Relaxed structures from a DFT study of the gas-phase ligand exchange SnCl4 + AlH(CH3)2 → SnHCl3 + Al(CH3)2Cl

They can include metastable forms and fragments. Learned potentials proposed many of the starting structures.

The products' complex (1 Al, 2 C, 4 Cl, 7 H and 1 Sn atoms, singlet), relaxed in ωB97X-D3(BJ):
15
pbc="F F F"
Sn -0.747 -1.616 2.046
Cl -1.97 -3.421 1.387
Cl -1.502 0.346 0.911
Cl 0.426 -1.892 -0.541
Cl -1.785 -1.075 4.046
Al 0.233 0.294 -0.767
C 1.69 1.205 0.141
H 2.626 1.129 -0.439
H 1.478 2.278 0.281
H 1.895 0.775 1.137
C -0.671 0.827 -2.396
H -0.996 1.881 -2.356
H -0.005 0.726 -3.27
H -1.561 0.206 -2.589
H 0.889 -1.666 2.409
